Crystal record: NbCo2Al5 (I4/mmm)

This crystal was derived from HfCo2Al5 (I4/mmm; itself a constructed crystal) by replacing Hf by Nb.

How was it computed?
VASP relaxed the cell in PBEsol, with PBE PAW potentials (Al, Co, Nb_sv), a 500 eV cutoff, Gaussian smearing of 0.1 eV. A copy was also relaxed with the machine-learned potential PET-OMat-S.

Computing times, on virtual CPUs of a shared Intel Xeon server
Method | k-points | One run
PBEsol (VASP) | 10×10×10 | not given
r2SCAN (GPAW) | 10×10×10 | 15 min on 6 CPUs
PET-OMat-S | n/a | under 1 s on 1 CPU
One run is the wall time to compute the 8-atom cell from scratch, at fixed geometry with those k-points, plus any analysis of its bands, orbitals and charges, which differs between methods.

The properties listed below are for a state with no moment on Co. The density of states is a broadened average over interpolated bands, and can be 20% or more from the value at the Fermi level itself.

What does the calculation predict?
Method | Formation energy (eV/atom) | Volume per atom (Å³) | Bulk modulus (GPa) | Density of states at E_F (states/eV per atom)
PBEsol | −0.517 | 13.50 | n/a | 0.19
PET-OMat-S | −0.481 | 13.90 | 136 | n/a

It has no band gap in PBEsol, and the states at the Fermi level are mainly Co d.

What is known of its stability?
At 0 K, PET-OMat-S finds no imaginary vibration in a supercell of 32 atoms.

Where are the atoms?
The crystal is tetragonal (I4/mmm). Its primitive cell in POSCAR format:
NbCo2Al5
1.0
0 -3.8868 0
-3.8868 0 0
1.9434 -1.9434 -7.1481
Al Co Nb
5 2 1
Direct
0.5 0.5 0
0.6475 0.8525 0.7049
0.3525 0.1475 0.2951
0.1475 0.3525 0.7049
0.8525 0.6475 0.2951
0.2436 0.7564 0.5129
0.7564 0.2436 0.4871
0 0 0